Relaxed structures: SrAuF5

In SrAuF5, every Au atom was replaced by Sc, Y or In. Each began in the structure of SrAuF5, and the atoms and the lattice relaxed within its symmetry.

SrScF5 (P-1), held on the lattice of SrAuF5, relaxed in PBEsol:
{"group": "P-1", "cell": {"a": 4.592, "b": 4.642, "c": 6.317, "alpha": 99.77, "beta": 110.73, "gamma": 96.41}, "sites": [["F", "1d", 0.5, 0, 0], ["F", "2i", 0.0451, 0.4223, 0.7996], ["F", "2i", 0.2398, 0.2021, 0.4321], ["Sc", "1g", 0, 0.5, 0.5], ["Sr", "1a", 0, 0, 0]]}
